Relaxed structures: P-3m1 Ni2In3(0001) on P63/mmc NiSb(0001)

3 cells of Ni2In3(0001) on 4 of NiSb(0001), with [01-10] along [11-20]; the film is strained by +3.3% and +3.3% in the plane and −1.2% along its normal. The learned potential PET-MAD placed the film on the substrate, for up to three pairs of terminations. DFT then relaxed up to 6 Å on each side of the interface, with the rest of the substrate held and the rest of the film rigid, and the same atoms of each slab alone.

The interface (27 In, 38 Ni and 20 Sb atoms), relaxed in r2SCAN+rVV10:
85
Lattice="7.8296 0 0 -3.9148 6.7807 0 0 0 40.32" pbc="T T F"
Sb 1.958 1.128 6.876
Sb 5.873 1.128 6.876
Sb 0 4.518 6.876
Sb 3.915 4.518 6.876
Ni -1.956 3.389 8.093
Ni 1.959 3.389 8.093
Ni -3.913 6.779 8.093
Ni 0.002 6.779 8.093
Sb 0.002 2.261 9.287
Sb 3.917 2.261 9.287
Sb -1.955 5.651 9.287
Sb 1.96 5.651 9.287
Ni 1.956 3.389 10.633
Ni 5.871 3.389 10.633
Ni -0.001 6.779 10.633
Ni 3.913 6.779 10.633
Sb 1.957 1.13 11.879
Sb 5.872 1.13 11.879
Sb 0 4.52 11.879
Sb 3.915 4.52 11.879
Ni 0 0 13.155
Ni 3.915 0 13.155
Ni -1.957 3.39 13.155
Ni 1.957 3.39 13.155
Sb 0.039 2.263 14.433
Sb 3.899 2.281 14.432
Sb -1.95 5.643 14.428
Sb 1.955 5.615 14.438
Ni -1.917 3.423 15.682
Ni 3.944 6.718 15.666
Ni -0.043 6.769 15.667
Ni 1.965 3.387 15.778
Sb 5.885 1.116 16.799
Sb 1.934 1.104 17.019
Sb 3.933 4.476 17.109
Sb 0.018 4.558 17.091
Ni 3.929 0.105 18.2
Ni -1.855 3.307 18.205
Ni 3.898 6.738 18.186
Ni 1.941 5.293 18.555
In 2.02 2.933 19.421
In -1.911 5.602 19.475
In 5.928 1.087 19.647
Ni -0.637 3.277 20.516
Ni 3.39 5.618 20.515
Ni 3.357 0.975 20.589
In 0.743 5.498 21.142
In 4.628 3.296 21.259
In 0.7 1.001 21.367
Ni 2.026 3.263 21.978
Ni -1.883 5.523 22.038
Ni 5.913 1.003 22.138
In 3.343 0.983 23.131
In -0.588 3.293 23.103
In 3.303 5.501 23.103
In 5.938 0.998 24.633
In 2.023 3.258 24.633
In -1.892 5.518 24.633
Ni 3.329 0.997 25.754
Ni -0.586 3.258 25.754
Ni 3.329 5.518 25.754
In 0.718 0.997 26.478
In 4.633 3.257 26.478
In 0.718 5.518 26.478
Ni 5.938 0.997 27.203
Ni 2.024 3.257 27.203
Ni -1.891 5.518 27.203
In 3.328 0.998 28.325
In -0.587 3.258 28.325
In 3.328 5.518 28.325
In 5.939 0.996 29.84
In 2.024 3.256 29.84
In -1.891 5.516 29.84
Ni 3.331 0.992 30.886
Ni -0.584 3.252 30.886
Ni 3.331 5.513 30.886
In 0.724 0.993 31.733
In 4.639 3.253 31.733
In 0.724 5.513 31.733
Ni 5.951 0.993 32.391
Ni 2.036 3.253 32.391
Ni -1.879 5.513 32.391
In 3.342 0.997 33.475
In -0.573 3.257 33.475
In 3.342 5.517 33.475

The strained slab of P-3m1 Ni2In3(0001) alone (27 In and 18 Ni atoms), relaxed in r2SCAN+rVV10:
45
Lattice="7.8296 0 0 -3.9148 6.7807 0 0 0 28" pbc="T T F"
In 5.947 1.011 7.018
In 2.032 3.271 7.018
In -1.883 5.531 7.018
Ni 3.336 1.01 8.051
Ni -0.579 3.271 8.051
Ni 3.336 5.531 8.051
In 0.725 1.009 8.746
In 4.64 3.269 8.746
In 0.725 5.529 8.746
Ni 5.944 1.008 9.596
Ni 2.03 3.268 9.596
Ni -1.885 5.528 9.596
In 3.333 1.007 10.617
In -0.582 3.267 10.617
In 3.333 5.527 10.617
In 5.941 1.006 12.153
In 2.026 3.266 12.153
In -1.889 5.526 12.153
Ni 3.331 1.006 13.275
Ni -0.583 3.266 13.275
Ni 3.331 5.526 13.275
In 0.721 1.005 13.998
In 4.636 3.266 13.998
In 0.721 5.526 13.998
Ni 5.941 1.006 14.724
Ni 2.026 3.266 14.724
Ni -1.888 5.526 14.724
In 3.331 1.006 15.846
In -0.584 3.266 15.846
In 3.331 5.527 15.846
In 5.942 1.004 17.36
In 2.027 3.264 17.36
In -1.888 5.524 17.36
Ni 3.334 1 18.406
Ni -0.581 3.261 18.406
Ni 3.334 5.521 18.406
In 0.727 1.001 19.253
In 4.642 3.261 19.253
In 0.727 5.521 19.253
Ni 5.954 1.001 19.911
Ni 2.039 3.261 19.911
Ni -1.876 5.521 19.911
In 3.344 1.005 20.995
In -0.57 3.265 20.995
In 3.344 5.526 20.995

The interface (27 In, 38 Ni and 20 Sb atoms), relaxed in r2SCAN+rVV10:
85
Lattice="7.8296 0 0 -3.9148 6.7807 0 0 0 40.32" pbc="T T F"
Ni 1.954 3.386 6.719
Ni 5.869 3.386 6.719
Ni -0.003 6.776 6.719
Ni 3.912 6.776 6.719
Sb 1.955 1.127 7.67
Sb 5.869 1.127 7.67
Sb -0.003 4.518 7.67
Sb 3.912 4.518 7.67
Ni 0.002 0 9.13
Ni 3.916 0 9.13
Ni -1.956 3.39 9.13
Ni 1.959 3.39 9.13
Sb 0.002 2.261 10.349
Sb 3.917 2.261 10.349
Sb -1.956 5.651 10.349
Sb 1.959 5.651 10.349
Ni 0 0 11.627
Ni 3.915 0 11.627
Ni -1.957 3.39 11.627
Ni 1.957 3.39 11.627
Sb 1.957 1.13 12.902
Sb 5.872 1.13 12.902
Sb 0 4.52 12.902
Sb 3.915 4.52 12.902
Ni 0.007 6.776 14.139
Ni 0.002 0.013 14.203
Ni -1.936 3.379 14.196
Ni 1.95 3.377 14.212
Sb 3.89 2.218 15.404
Sb -1.905 5.623 15.408
Sb 1.956 5.697 15.418
Sb 0.005 2.254 15.537
Ni -0.003 6.77 16.732
Ni 0.257 0.065 16.805
Ni 5.811 3.119 16.796
Ni 1.727 3.595 16.827
Sb 3.91 4.504 17.643
Sb 2.24 1.44 18.028
Sb 5.988 0.698 18.063
Sb -0.466 4.632 18.076
In 4.989 2.707 19.727
In 1.786 4.385 19.707
In -2.96 6.391 19.716
Ni 6.368 0.067 20.65
Ni 2.507 2.018 20.618
Ni -1.202 4.558 20.657
In -0.047 2.245 21.369
In -0.028 6.753 21.411
In 3.886 4.518 21.918
Ni 1.289 0.019 22.188
Ni 5.203 2.223 22.19
Ni 1.245 4.505 22.177
In 6.46 0.054 23.273
In 2.535 2.192 23.258
In -1.264 4.496 23.274
In 5.187 2.247 24.78
In 1.272 4.507 24.78
In -2.643 6.768 24.78
Ni 2.578 2.247 25.902
Ni -1.337 4.507 25.902
Ni 2.578 6.767 25.902
In -0.033 2.247 26.625
In 3.882 4.507 26.625
In -0.033 6.767 26.625
Ni 5.187 2.247 27.351
Ni 1.273 4.507 27.351
Ni -2.642 6.767 27.351
In 2.577 2.248 28.473
In -1.338 4.508 28.473
In 2.577 6.768 28.473
In 5.188 2.245 29.987
In 1.273 4.506 29.987
In -2.642 6.766 29.987
Ni 2.58 2.242 31.033
Ni -1.335 4.502 31.033
Ni 2.58 6.762 31.033
In -0.027 2.242 31.88
In 3.888 4.502 31.88
In -0.027 6.763 31.88
Ni 5.2 2.242 32.538
Ni 1.285 4.502 32.538
Ni -2.63 6.763 32.538
In 2.591 2.246 33.622
In -1.324 4.507 33.622
In 2.591 6.767 33.622
